Relaxed crystal structures

Pb2Se5 (P1), relaxed in r2SCAN+rVV10:
{"group": "P1", "cell": {"a": 5.412, "b": 6.06, "c": 6.213, "alpha": 95.35, "beta": 94.67, "gamma": 106.42}, "sites": [["Pb", "1a", 0, 0, 0], ["Pb", "1a", 0.2205, 0.483, 0.4666], ["Se", "1a", -0.0156, -0.0627, 0.4948], ["Se", "1a", 0.1411, 0.5626, 0.99], ["Se", "1a", 0.5566, 0.5569, 0.8929], ["Se", "1a", 0.5732, 0.246, 0.2475], ["Se", "1a", 0.5778, 1.0054, 0.5402]]}

Pb4SnSe5 (R-3m), relaxed in r2SCAN+rVV10:
{"group": "R-3m", "cell": {"a": 4.319, "c": 52.948}, "sites": [["Pb", "6c", 0, 0, 0.2004], ["Pb", "6c", 0, 0, 0.399], ["Sn", "3a", 0, 0, 0], ["Se", "3b", 0, 0, 0.5], ["Se", "6c", 0, 0, 0.0993], ["Se", "6c", 0, 0, 0.3016]]}

Tl2PbZrSe4 (C2/c), relaxed in r2SCAN+rVV10:
{"group": "C2/c", "cell": {"a": 15.898, "b": 8.495, "c": 7.043, "beta": 109.02}, "sites": [["Tl", "8f", 0.2482, 0.1258, 0.2303], ["Pb", "4e", 0, 0.8772, 0.25], ["Zr", "4e", 0, 0.3761, 0.25], ["Se", "8f", 0.1002, 0.3954, 0.0032], ["Se", "8f", 0.1091, 0.1554, 0.4685]]}

SrPbSe2 (P4/mmm), relaxed in r2SCAN+rVV10:
{"group": "P4/mmm", "cell": {"a": 4.379, "c": 6.189}, "sites": [["Sr", "1a", 0, 0, 0], ["Pb", "1d", 0.5, 0.5, 0.5], ["Se", "1b", 0, 0, 0.5], ["Se", "1c", 0.5, 0.5, 0]]}
